Relaxed structures from a DFT study of Ag on Mo's site in free-standing monolayer 2H-MoS2

They can include metastable forms and reference structures, such as a clean host or a free molecule. Learned potentials proposed many of the starting structures, and made any amorphous part.

A slab (AgMo35S72, charge -1), relaxed in HSE06:
108
Lattice="18.902 0 0 -9.451 16.3696 0 0 0 19" pbc="T T F"
S 0.001 2.28 7.813
S -1.606 4.681 8.037
S 1.607 4.681 8.037
S 0 7.348 8.045
S -7.761 15.345 8.025
S 7.761 15.344 8.026
S 3.111 1.789 8.056
S 6.293 1.812 8.056
S 9.451 1.814 8.064
S 12.61 1.812 8.056
S 15.791 1.789 8.056
S 4.728 4.543 8.054
S 7.876 4.539 8.066
S 11.026 4.539 8.066
S 14.174 4.543 8.054
S -3.162 7.318 8.059
S 3.162 7.318 8.059
S 6.303 7.268 8.074
S 9.451 7.261 8.078
S 12.6 7.268 8.074
S -4.721 10 8.07
S -1.575 10.026 8.066
S 1.575 10.026 8.066
S 4.721 10 8.07
S 7.875 9.978 8.084
S 11.027 9.978 8.084
S -6.285 12.684 8.079
S -3.141 12.721 8.067
S 0 12.734 8.065
S 3.141 12.721 8.067
S 6.285 12.684 8.079
S 9.451 12.685 8.095
S -4.682 15.427 8.058
S 4.683 15.427 8.058
S -1.566 15.452 8.061
S 1.566 15.452 8.061
Ag 0 0.307 9.309
Mo -1.536 2.845 9.543
Mo 1.536 2.845 9.543
Mo 4.702 2.715 9.592
Mo 7.869 2.72 9.609
Mo 11.033 2.72 9.609
Mo 14.2 2.715 9.592
Mo 6.297 5.443 9.613
Mo 9.451 5.441 9.618
Mo 12.605 5.443 9.612
Mo -3.173 5.505 9.599
Mo 0 5.548 9.587
Mo 3.173 5.505 9.599
Mo -4.727 8.19 9.62
Mo -1.576 8.216 9.612
Mo 1.576 8.216 9.612
Mo 4.727 8.19 9.62
Mo 7.875 8.162 9.628
Mo 11.028 8.162 9.628
Mo -6.284 10.882 9.628
Mo -3.146 10.913 9.621
Mo 0 10.925 9.618
Mo 3.146 10.913 9.621
Mo 6.284 10.881 9.628
Mo 9.451 10.876 9.638
Mo -4.703 13.618 9.62
Mo -1.57 13.637 9.616
Mo 1.57 13.637 9.616
Mo 4.703 13.618 9.619
Mo 7.863 13.558 9.639
Mo 11.038 13.558 9.639
Mo -6.284 16.276 9.601
Mo 6.285 16.275 9.601
Mo -3.135 16.363 9.605
Mo 0 16.365 9.611
Mo 3.136 16.363 9.605
S 3.074 1.801 11.093
S 6.276 1.816 11.148
S 12.626 1.816 11.148
S 15.829 1.801 11.093
S 4.714 4.527 11.149
S 14.188 4.527 11.149
S -1.588 4.626 11.119
S 1.588 4.627 11.12
S 9.451 1.815 11.156
S 0 2.125 11.178
S 7.871 4.531 11.161
S 11.032 4.531 11.161
S -3.152 7.298 11.164
S 0 7.321 11.163
S 3.152 7.298 11.164
S 6.295 7.256 11.168
S 9.451 7.251 11.173
S 12.607 7.256 11.168
S -4.714 9.995 11.178
S -1.572 10.017 11.17
S 1.572 10.017 11.17
S 4.714 9.994 11.178
S 7.867 9.973 11.18
S 11.035 9.973 11.18
S -6.273 12.687 11.178
S -3.137 12.726 11.171
S 0 12.737 11.169
S 3.137 12.726 11.171
S 6.273 12.687 11.178
S 9.451 12.691 11.187
S -7.769 15.376 11.171
S -4.692 15.444 11.157
S 4.692 15.444 11.157
S 7.769 15.375 11.171
S -1.57 15.46 11.16
S 1.571 15.459 11.16

A slab (AgMo35S72, charge -1, net moment 2 μB), relaxed in HSE06:
108
Lattice="18.902 0 0 -9.451 16.3696 0 0 0 19" pbc="T T F"
S -0.01 2.039 7.884
S -1.585 4.617 7.947
S 1.587 4.616 7.947
S 0 7.308 7.949
S -6.25 12.689 7.945
S -3.126 12.717 7.95
S 3.125 12.717 7.949
S -7.722 15.362 7.908
S -4.666 15.436 7.947
S 7.727 15.374 7.927
S 3.143 1.815 7.976
S 6.306 1.819 7.957
S 9.454 1.819 7.956
S 12.602 1.817 7.956
S 15.774 1.803 7.979
S 7.879 4.548 7.956
S 11.028 4.547 7.956
S 14.176 4.545 7.956
S 4.73 4.551 7.956
S -3.153 7.292 7.952
S 3.154 7.293 7.952
S 6.304 7.276 7.956
S 9.452 7.274 7.956
S 12.601 7.273 7.956
S -4.713 9.993 7.952
S -1.571 10.007 7.95
S 1.57 10.008 7.95
S 4.713 9.995 7.951
S 7.876 10.001 7.956
S 11.026 10 7.957
S -0.001 12.726 7.95
S 6.256 12.694 7.956
S 9.441 12.747 7.976
S 4.664 15.436 7.951
S -1.561 15.453 7.952
S 1.559 15.452 7.951
Ag 0.239 0.176 9.496
Mo 4.731 2.731 9.503
Mo 7.88 2.729 9.503
Mo 11.028 2.728 9.503
Mo 14.178 2.725 9.503
Mo -1.582 2.828 9.502
Mo 1.585 2.829 9.502
Mo -3.16 5.486 9.503
Mo 0.001 5.51 9.503
Mo 3.162 5.488 9.503
Mo 6.305 5.459 9.503
Mo 9.453 5.456 9.503
Mo 12.602 5.456 9.503
Mo -4.724 8.185 9.503
Mo -1.575 8.2 9.503
Mo 1.576 8.201 9.503
Mo 4.725 8.187 9.503
Mo 7.877 8.183 9.503
Mo 11.027 8.182 9.503
Mo -6.281 10.889 9.504
Mo -3.139 10.906 9.503
Mo -0.001 10.913 9.503
Mo 3.138 10.906 9.503
Mo 6.28 10.888 9.503
Mo 9.45 10.909 9.504
Mo -7.803 13.575 9.504
Mo -4.685 13.617 9.503
Mo -1.563 13.634 9.503
Mo 1.562 13.633 9.503
Mo 4.682 13.616 9.504
Mo 7.806 13.606 9.506
Mo -6.216 16.326 9.502
Mo 6.231 16.314 9.505
Mo -3.121 16.362 9.503
Mo -0.001 16.366 9.503
Mo 3.117 16.362 9.503
S 3.142 1.815 11.028
S 6.306 1.82 11.05
S 9.454 1.819 11.05
S 15.774 1.804 11.028
S 7.879 4.548 11.05
S 11.028 4.546 11.05
S 14.176 4.545 11.049
S 4.73 4.55 11.05
S 9.443 12.746 11.034
S 12.602 1.817 11.05
S -0.01 2.033 11.116
S -1.584 4.616 11.058
S 1.586 4.614 11.058
S -3.153 7.292 11.054
S 0 7.308 11.057
S 3.154 7.293 11.054
S 6.303 7.276 11.05
S 9.452 7.274 11.05
S 12.601 7.273 11.05
S -4.713 9.993 11.055
S -1.571 10.007 11.055
S 1.57 10.008 11.055
S 4.713 9.995 11.055
S 7.875 10 11.051
S 11.027 10 11.051
S -6.25 12.69 11.062
S -3.125 12.717 11.057
S 0 12.726 11.055
S 3.125 12.717 11.057
S 6.254 12.693 11.053
S -7.727 15.365 11.093
S -4.667 15.436 11.059
S 4.663 15.436 11.056
S 7.723 15.372 11.086
S -1.561 15.453 11.054
S 1.559 15.452 11.055

A slab (AgMo35S72, charge -1, net moment 2 μB), relaxed in HSE06:
108
Lattice="18.902 0 0 -9.451 16.3696 0 0 0 19" pbc="T T F"
S -0.01 2.037 7.885
S -1.585 4.616 7.948
S 1.586 4.615 7.947
S 0 7.308 7.949
S -6.251 12.689 7.946
S -7.721 15.361 7.908
S -4.666 15.434 7.947
S 7.726 15.373 7.927
S 3.143 1.815 7.976
S 6.306 1.819 7.957
S 9.453 1.818 7.957
S 12.601 1.816 7.957
S 15.773 1.801 7.98
S 4.73 4.55 7.956
S 7.878 4.547 7.957
S 11.027 4.546 7.957
S 14.176 4.544 7.957
S -3.154 7.291 7.953
S 3.153 7.293 7.953
S 6.303 7.275 7.957
S 9.452 7.273 7.957
S 12.6 7.272 7.957
S -4.714 9.992 7.953
S -1.572 10.006 7.952
S 1.569 10.007 7.952
S 4.712 9.994 7.952
S 7.874 10 7.957
S 11.025 9.999 7.958
S -3.126 12.716 7.951
S -0.001 12.725 7.952
S 3.125 12.716 7.95
S 6.255 12.693 7.957
S 9.441 12.746 7.976
S 4.664 15.434 7.952
S -1.561 15.452 7.953
S 1.558 15.451 7.952
Ag 0.243 0.175 9.495
Mo 4.731 2.73 9.503
Mo 7.88 2.728 9.504
Mo 11.027 2.727 9.504
Mo 14.178 2.723 9.504
Mo -1.582 2.828 9.503
Mo 1.584 2.828 9.502
Mo -3.161 5.485 9.504
Mo 0 5.509 9.503
Mo 3.161 5.486 9.503
Mo 6.304 5.457 9.504
Mo 9.453 5.455 9.504
Mo 12.601 5.455 9.504
Mo -4.725 8.184 9.504
Mo -1.576 8.199 9.504
Mo 1.575 8.2 9.504
Mo 4.724 8.186 9.504
Mo 7.877 8.182 9.504
Mo 11.026 8.181 9.504
Mo -6.282 10.888 9.504
Mo -3.14 10.905 9.504
Mo -0.002 10.912 9.504
Mo 3.137 10.906 9.504
Mo 6.279 10.887 9.505
Mo 9.449 10.909 9.505
Mo -7.804 13.574 9.504
Mo -4.685 13.616 9.504
Mo -1.564 13.633 9.504
Mo 1.562 13.631 9.504
Mo 4.681 13.615 9.505
Mo 7.806 13.605 9.507
Mo -6.216 16.325 9.502
Mo 6.23 16.312 9.506
Mo -3.122 16.361 9.504
Mo -0.001 16.365 9.504
Mo 3.116 16.36 9.504
S 3.142 1.815 11.028
S 15.774 1.803 11.029
S 9.442 12.746 11.035
S 6.305 1.819 11.05
S 9.453 1.818 11.051
S 12.601 1.816 11.051
S -0.01 2.031 11.115
S 4.73 4.549 11.05
S 7.878 4.547 11.051
S 11.027 4.546 11.051
S 14.176 4.544 11.051
S -1.585 4.615 11.059
S 1.585 4.613 11.058
S -3.154 7.291 11.055
S 0 7.307 11.058
S 3.153 7.292 11.055
S 6.302 7.275 11.051
S 9.452 7.273 11.051
S 12.6 7.272 11.052
S -4.714 9.992 11.056
S -1.572 10.006 11.057
S 1.569 10.006 11.056
S 4.712 9.994 11.056
S 7.874 9.999 11.052
S 11.026 9.999 11.052
S -6.251 12.689 11.062
S -3.126 12.716 11.057
S -0.001 12.725 11.057
S 3.124 12.716 11.059
S 6.254 12.692 11.054
S -7.726 15.364 11.093
S -4.667 15.435 11.06
S 4.663 15.435 11.058
S 7.724 15.372 11.087
S -1.561 15.452 11.055
S 1.558 15.451 11.056

A slab (AgMo35S72, charge -2, net moment 1 μB), relaxed in r2SCAN+rVV10:
108
Lattice="19.0338 0 0 -9.5169 16.4837 0 0 0 19" pbc="T T F"
S 6.346 1.831 7.948
S 9.519 1.831 7.949
S 12.69 1.829 7.949
S -0.018 2.038 7.89
S 1.593 4.65 7.937
S 4.758 4.58 7.949
S 7.931 4.579 7.949
S 11.105 4.579 7.95
S 14.276 4.579 7.95
S -1.598 4.654 7.933
S -3.173 7.346 7.943
S 3.174 7.346 7.944
S 6.345 7.328 7.949
S 9.518 7.327 7.95
S 12.69 7.326 7.949
S 0 7.362 7.941
S -4.742 10.063 7.943
S -1.579 10.078 7.942
S 1.582 10.08 7.943
S 4.745 10.068 7.943
S 7.928 10.074 7.949
S 11.104 10.073 7.95
S -6.289 12.774 7.934
S -3.143 12.804 7.941
S 0.003 12.815 7.942
S 3.151 12.809 7.942
S 6.304 12.788 7.945
S -7.767 15.451 7.892
S -4.696 15.539 7.937
S 4.709 15.548 7.945
S 7.818 15.503 7.941
S -1.569 15.56 7.944
S 1.574 15.559 7.943
S 3.156 1.822 7.97
S 15.878 1.816 7.969
S 9.512 12.838 7.967
Ag 0.339 0.2 9.497
Mo 4.758 2.747 9.502
Mo 7.932 2.746 9.503
Mo 11.104 2.746 9.503
Mo 14.275 2.744 9.504
Mo -1.615 2.861 9.503
Mo 1.586 2.854 9.501
Mo -3.179 5.53 9.503
Mo 3.179 5.527 9.503
Mo 6.344 5.496 9.503
Mo 9.518 5.495 9.503
Mo 12.691 5.496 9.503
Mo -0.002 5.551 9.503
Mo -4.754 8.245 9.503
Mo 4.755 8.246 9.503
Mo 7.93 8.242 9.503
Mo 11.106 8.241 9.503
Mo -1.585 8.261 9.503
Mo 1.586 8.261 9.503
Mo -6.317 10.966 9.503
Mo -3.157 10.981 9.503
Mo 0.001 10.99 9.503
Mo 3.16 10.985 9.504
Mo 6.32 10.969 9.504
Mo 9.514 10.988 9.504
Mo -7.853 13.653 9.503
Mo -4.713 13.708 9.503
Mo -1.571 13.728 9.503
Mo 1.576 13.728 9.504
Mo 4.72 13.714 9.504
Mo 7.867 13.705 9.505
Mo -6.255 16.43 9.501
Mo 6.287 16.437 9.505
Mo -3.142 16.473 9.503
Mo 0.001 16.479 9.503
Mo 3.142 16.473 9.504
S 3.155 1.822 11.032
S 15.878 1.817 11.039
S 9.513 12.837 11.041
S 6.345 1.831 11.056
S 9.518 1.831 11.057
S 12.69 1.829 11.059
S -0.018 2.033 11.11
S 1.593 4.648 11.067
S 4.758 4.58 11.056
S 7.931 4.579 11.057
S 11.105 4.579 11.057
S 14.276 4.579 11.057
S -1.598 4.654 11.073
S -3.173 7.346 11.064
S 3.174 7.345 11.063
S 6.345 7.327 11.057
S 9.518 7.327 11.057
S 12.69 7.326 11.058
S 0 7.362 11.065
S -4.742 10.063 11.064
S -1.579 10.078 11.065
S 1.582 10.08 11.064
S 4.745 10.067 11.064
S 7.928 10.074 11.058
S 11.104 10.073 11.057
S -6.289 12.775 11.072
S -3.143 12.804 11.065
S 0.002 12.815 11.064
S 3.151 12.808 11.066
S 6.303 12.787 11.063
S -7.771 15.454 11.108
S -4.697 15.54 11.067
S 4.708 15.548 11.064
S 7.816 15.502 11.069
S -1.57 15.56 11.062
S 1.573 15.559 11.064

A slab (AgMo35S72, charge -2, net moment 3 μB), relaxed in r2SCAN+rVV10:
108
Lattice="19.0338 0 0 -9.5169 16.4837 0 0 0 19" pbc="T T F"
S -0.013 2.067 7.874
S -1.595 4.666 7.936
S 1.595 4.66 7.94
S -3.175 7.351 7.948
S 0 7.371 7.945
S 3.175 7.351 7.948
S -4.747 10.067 7.947
S -1.583 10.084 7.947
S 1.582 10.085 7.948
S 4.747 10.07 7.947
S -6.309 12.782 7.94
S -3.154 12.809 7.948
S 0 12.819 7.947
S 3.155 12.81 7.948
S -7.808 15.466 7.904
S -4.711 15.541 7.941
S 4.715 15.542 7.948
S 7.834 15.506 7.941
S -1.576 15.561 7.949
S 1.575 15.559 7.949
S 3.151 1.822 7.973
S 6.342 1.829 7.953
S 9.52 1.828 7.953
S 12.698 1.826 7.953
S 15.896 1.806 7.978
S 4.757 4.58 7.953
S 7.931 4.574 7.954
S 11.108 4.573 7.954
S 14.282 4.574 7.954
S 6.344 7.323 7.954
S 9.518 7.32 7.954
S 12.693 7.321 7.953
S 7.925 10.063 7.954
S 11.107 10.062 7.954
S 6.318 12.79 7.952
S 9.511 12.805 7.961
Ag 0.291 0.228 9.493
Mo 4.754 2.746 9.506
Mo 7.932 2.742 9.507
Mo 11.108 2.742 9.508
Mo 14.285 2.739 9.507
Mo -1.599 2.875 9.505
Mo 1.59 2.864 9.503
Mo -3.179 5.533 9.507
Mo 3.18 5.532 9.507
Mo 6.343 5.492 9.507
Mo 9.519 5.488 9.508
Mo 12.695 5.49 9.508
Mo -0.001 5.56 9.506
Mo -4.756 8.247 9.508
Mo 4.756 8.248 9.508
Mo 7.93 8.233 9.508
Mo 11.107 8.232 9.508
Mo -1.587 8.266 9.508
Mo 1.586 8.266 9.508
Mo -6.321 10.97 9.508
Mo -3.163 10.985 9.508
Mo -0.001 10.995 9.508
Mo 3.162 10.986 9.508
Mo 6.321 10.969 9.508
Mo 9.514 10.972 9.508
Mo 11.141 13.639 9.506
Mo -4.729 13.713 9.507
Mo -1.577 13.73 9.508
Mo 1.576 13.728 9.508
Mo 4.728 13.714 9.509
Mo 7.903 13.678 9.51
Mo -6.274 16.428 9.503
Mo 6.3 16.414 9.509
Mo -3.152 16.473 9.507
Mo 0 16.478 9.508
Mo 3.149 16.471 9.508
S 3.149 1.821 11.034
S 15.897 1.808 11.036
S 6.341 1.829 11.06
S 9.52 1.829 11.062
S 12.698 1.826 11.062
S -0.012 2.055 11.126
S 4.756 4.578 11.061
S 7.931 4.574 11.061
S 11.108 4.573 11.061
S 14.282 4.573 11.061
S -1.594 4.663 11.076
S 1.594 4.656 11.071
S 3.174 7.35 11.067
S 6.343 7.323 11.062
S 9.519 7.319 11.062
S 12.693 7.32 11.062
S -3.175 7.35 11.067
S 0 7.37 11.07
S -4.747 10.067 11.068
S -1.583 10.084 11.069
S 1.582 10.084 11.068
S 4.746 10.069 11.069
S 7.925 10.062 11.063
S 11.108 10.062 11.061
S -6.31 12.783 11.074
S -3.154 12.809 11.067
S -0.001 12.819 11.068
S 3.154 12.81 11.069
S 6.318 12.789 11.066
S 9.513 12.805 11.055
S -7.818 15.471 11.097
S -4.715 15.542 11.071
S 4.714 15.543 11.069
S 7.831 15.504 11.08
S -1.576 15.561 11.066
S 1.575 15.56 11.066

A slab (AgMo35S72, charge -2, net moment 1 μB), relaxed in r2SCAN+rVV10:
108
Lattice="19.0338 0 0 -9.5169 16.4837 0 0 0 19" pbc="T T F"
S -7.653 15.409 7.847
S 0.002 2.045 7.937
S 7.738 15.456 7.931
S 3.145 1.815 8.014
S 6.348 1.83 8.005
S 9.521 1.83 8.015
S 12.693 1.831 8.017
S 15.883 1.818 8.039
S -1.596 4.635 8.014
S 4.758 4.577 8.008
S 7.933 4.577 8.013
S 11.106 4.576 8.016
S 14.277 4.575 8.017
S 1.598 4.653 8.002
S -3.168 7.338 8.01
S 3.175 7.344 8.008
S 6.346 7.324 8.013
S 9.519 7.323 8.012
S 12.693 7.321 8.015
S 0.002 7.355 8.008
S -4.734 10.054 8.005
S -1.573 10.07 8.009
S 1.584 10.073 8.009
S 4.743 10.06 8.007
S 7.932 10.072 8.007
S 11.105 10.069 8.004
S -6.274 12.76 7.993
S -3.129 12.794 7.997
S 0.008 12.809 8.008
S 3.147 12.802 8.006
S 6.285 12.771 8.001
S 9.517 12.85 8.012
S -4.669 15.535 7.992
S 4.702 15.547 8.012
S -1.557 15.555 8.005
S 1.576 15.557 8.01
Ag -9.437 16.419 9.352
Mo -7.839 13.704 9.53
Mo 7.846 13.707 9.549
Mo -6.268 16.417 9.53
Mo 4.751 2.738 9.555
Mo 7.931 2.744 9.566
Mo 11.105 2.745 9.571
Mo 14.28 2.744 9.574
Mo -1.583 2.822 9.576
Mo 1.568 2.835 9.552
Mo -3.18 5.524 9.571
Mo 0.003 5.545 9.569
Mo 3.184 5.526 9.565
Mo 6.345 5.491 9.566
Mo 9.518 5.493 9.568
Mo 12.691 5.493 9.571
Mo -4.75 8.239 9.569
Mo 4.757 8.242 9.568
Mo 7.933 8.242 9.565
Mo 11.105 8.241 9.565
Mo -1.581 8.253 9.571
Mo 1.588 8.255 9.57
Mo -6.315 10.955 9.558
Mo -3.151 10.977 9.566
Mo 0.005 10.985 9.57
Mo 3.161 10.979 9.569
Mo 6.322 10.962 9.563
Mo 9.521 10.999 9.553
Mo -4.698 13.701 9.552
Mo -1.566 13.722 9.566
Mo 1.578 13.725 9.57
Mo 4.715 13.707 9.567
Mo 6.279 16.44 9.574
Mo -3.129 16.473 9.559
Mo 0.006 16.476 9.569
Mo 3.141 16.474 9.57
S 3.135 1.796 11.073
S 6.337 1.828 11.115
S 9.516 1.83 11.123
S 12.691 1.829 11.127
S 15.886 1.815 11.111
S -1.594 4.636 11.128
S 1.599 4.634 11.123
S 4.756 4.566 11.116
S 7.93 4.575 11.121
S 11.103 4.578 11.125
S 14.277 4.577 11.128
S -3.17 7.34 11.131
S 3.177 7.339 11.128
S 6.348 7.323 11.12
S 9.519 7.327 11.121
S 12.689 7.327 11.123
S 0.004 7.353 11.133
S -4.741 10.062 11.125
S -1.577 10.073 11.131
S 1.585 10.073 11.132
S 4.749 10.062 11.128
S 7.94 10.08 11.115
S 11.102 10.08 11.114
S -6.294 12.78 11.102
S -3.141 12.801 11.126
S 0.004 12.811 11.13
S 3.151 12.803 11.132
S 6.303 12.781 11.121
S 9.527 12.868 11.072
S -7.739 15.457 11.142
S -4.697 15.542 11.104
S 4.703 15.544 11.127
S -1.568 15.557 11.125
S 1.575 15.557 11.131
S 0.004 2.01 11.152
S 7.771 15.473 11.153

A slab (AgMo35S72, charge -2, net moment 1 μB), relaxed in HSE06:
108
Lattice="18.902 0 0 -9.451 16.3696 0 0 0 19" pbc="T T F"
S 0.003 2.054 7.923
S -7.612 15.308 7.857
S 7.672 15.339 7.923
S 3.122 1.804 8.011
S 6.301 1.82 7.996
S 9.452 1.819 8.003
S 12.602 1.819 8.003
S 15.775 1.805 8.027
S 4.724 4.548 7.999
S 7.876 4.548 8.001
S 11.026 4.547 8.003
S 14.176 4.546 8.003
S -1.588 4.613 8
S 1.587 4.629 7.991
S -3.15 7.292 7.997
S -0.001 7.31 7.994
S 3.151 7.297 7.996
S 6.3 7.275 8.002
S 9.45 7.275 8.001
S 12.601 7.274 8.003
S -4.706 9.989 7.994
S -1.567 10.005 7.996
S 1.569 10.007 7.997
S 4.706 9.992 7.996
S 7.873 10.004 7.999
S 11.025 10.002 7.996
S -6.236 12.676 7.988
S -3.114 12.71 7.988
S 0.003 12.723 7.996
S 3.12 12.715 7.994
S 6.236 12.681 7.991
S 9.449 12.763 8.011
S -4.645 15.432 7.988
S 4.662 15.438 8
S -1.553 15.45 7.994
S 1.56 15.451 7.997
Ag -9.396 16.337 9.407
Mo 4.718 2.724 9.539
Mo 7.875 2.729 9.546
Mo 11.026 2.729 9.549
Mo 1.562 2.828 9.535
Mo -3.162 5.491 9.549
Mo 0 5.515 9.548
Mo 3.161 5.494 9.546
Mo 6.3 5.456 9.547
Mo 9.45 5.457 9.548
Mo 12.6 5.456 9.549
Mo -4.721 8.185 9.548
Mo -1.574 8.201 9.55
Mo 1.573 8.202 9.55
Mo 4.721 8.187 9.549
Mo 7.876 8.185 9.547
Mo 11.025 8.185 9.546
Mo -6.274 10.882 9.542
Mo -3.133 10.904 9.547
Mo 0.001 10.912 9.55
Mo 3.134 10.905 9.55
Mo 6.273 10.885 9.546
Mo 9.451 10.921 9.539
Mo -7.786 13.606 9.523
Mo -4.669 13.609 9.538
Mo -1.559 13.631 9.547
Mo 1.561 13.632 9.55
Mo 4.675 13.612 9.548
Mo 7.782 13.603 9.535
Mo -6.226 16.309 9.523
Mo -3.11 16.362 9.542
Mo 0.002 16.365 9.548
Mo 3.114 16.362 9.549
Mo 14.179 2.726 9.551
Mo -1.571 2.815 9.552
Mo 6.228 16.322 9.552
S 3.115 1.792 11.051
S 6.294 1.818 11.089
S 9.449 1.82 11.094
S 12.601 1.819 11.096
S 15.777 1.804 11.076
S 0.002 2.028 11.142
S 4.722 4.541 11.09
S 7.874 4.546 11.093
S 11.025 4.548 11.095
S 14.176 4.547 11.096
S -1.586 4.613 11.098
S 1.586 4.614 11.097
S -3.151 7.293 11.101
S 0 7.308 11.105
S 3.151 7.293 11.101
S 6.301 7.275 11.093
S 9.45 7.277 11.093
S 12.599 7.276 11.094
S -4.711 9.993 11.098
S -1.569 10.007 11.102
S 1.569 10.007 11.103
S 4.71 9.993 11.101
S 7.879 10.009 11.09
S 11.023 10.009 11.089
S -6.25 12.69 11.082
S -3.122 12.715 11.101
S 0 12.725 11.102
S 3.122 12.715 11.105
S 6.248 12.688 11.097
S 9.457 12.776 11.051
S -7.673 15.343 11.139
S -4.664 15.437 11.082
S 4.663 15.436 11.098
S 7.694 15.354 11.143
S -1.559 15.452 11.098
S 1.559 15.452 11.102

A slab (AgMo35S72, charge -2, net moment 3 μB), relaxed in HSE06:
108
Lattice="18.902 0 0 -9.451 16.3696 0 0 0 19" pbc="T T F"
S -0.016 2.066 7.881
S -1.584 4.647 7.939
S 1.584 4.631 7.947
S -6.264 12.688 7.945
S -7.761 15.355 7.92
S -4.682 15.434 7.948
S 7.757 15.383 7.935
S 3.131 1.809 7.981
S 6.299 1.815 7.96
S 9.455 1.815 7.96
S 12.613 1.813 7.96
S 15.792 1.786 7.991
S 4.724 4.547 7.96
S 7.877 4.541 7.96
S 11.032 4.54 7.961
S 14.185 4.542 7.961
S -3.152 7.304 7.954
S 0.002 7.324 7.951
S 3.153 7.3 7.955
S 6.3 7.27 7.96
S 9.453 7.266 7.96
S 12.606 7.268 7.96
S -4.712 9.996 7.954
S -1.571 10.016 7.953
S 1.571 10.016 7.954
S 4.714 9.998 7.954
S 7.87 9.988 7.961
S 11.034 9.987 7.961
S -3.133 12.721 7.954
S 0 12.731 7.954
S 3.132 12.719 7.954
S 6.274 12.696 7.958
S 9.445 12.707 7.968
S 4.677 15.43 7.954
S -1.566 15.453 7.956
S 1.564 15.452 7.956
Ag 0.259 0.222 9.495
Mo 4.723 2.726 9.504
Mo 7.878 2.723 9.506
Mo 11.032 2.722 9.506
Mo 14.189 2.72 9.506
Mo 1.583 2.849 9.502
Mo -1.579 2.874 9.504
Mo 9.454 5.448 9.506
Mo 12.608 5.449 9.506
Mo -3.157 5.501 9.506
Mo 0 5.529 9.505
Mo 3.159 5.495 9.505
Mo 6.3 5.452 9.506
Mo -4.722 8.19 9.506
Mo -1.574 8.212 9.506
Mo 1.576 8.211 9.506
Mo 4.723 8.189 9.506
Mo 7.875 8.172 9.506
Mo 11.031 8.171 9.506
Mo -6.274 10.89 9.506
Mo -3.14 10.909 9.506
Mo 0 10.92 9.506
Mo 3.14 10.909 9.507
Mo 6.277 10.888 9.507
Mo 9.451 10.888 9.507
Mo 11.067 13.537 9.505
Mo -4.697 13.618 9.505
Mo -1.566 13.635 9.506
Mo 1.565 13.633 9.506
Mo 4.692 13.616 9.507
Mo 7.849 13.566 9.508
Mo -6.233 16.315 9.502
Mo 6.25 16.288 9.507
Mo -3.131 16.358 9.505
Mo -0.001 16.364 9.506
Mo 3.126 16.357 9.506
S 3.129 1.808 11.025
S 15.793 1.788 11.02
S 9.446 12.707 11.045
S 6.298 1.815 11.05
S 9.454 1.815 11.052
S 12.613 1.813 11.052
S -0.016 2.058 11.119
S 4.723 4.546 11.051
S 7.877 4.541 11.051
S 11.032 4.54 11.052
S 14.186 4.541 11.051
S -1.583 4.645 11.071
S 1.584 4.627 11.061
S -3.152 7.304 11.058
S 0.002 7.323 11.061
S 3.153 7.299 11.057
S 6.3 7.269 11.052
S 9.453 7.265 11.052
S 12.606 7.267 11.053
S -4.712 9.997 11.059
S -1.571 10.016 11.059
S 1.571 10.016 11.059
S 4.714 9.997 11.059
S 7.87 9.988 11.053
S 11.035 9.987 11.052
S -6.264 12.69 11.066
S -3.133 12.722 11.057
S -0.001 12.731 11.059
S 3.132 12.719 11.059
S 6.273 12.695 11.056
S -7.767 15.36 11.081
S -4.684 15.435 11.061
S 4.676 15.43 11.059
S 7.754 15.381 11.083
S -1.567 15.454 11.056
S 1.563 15.452 11.056
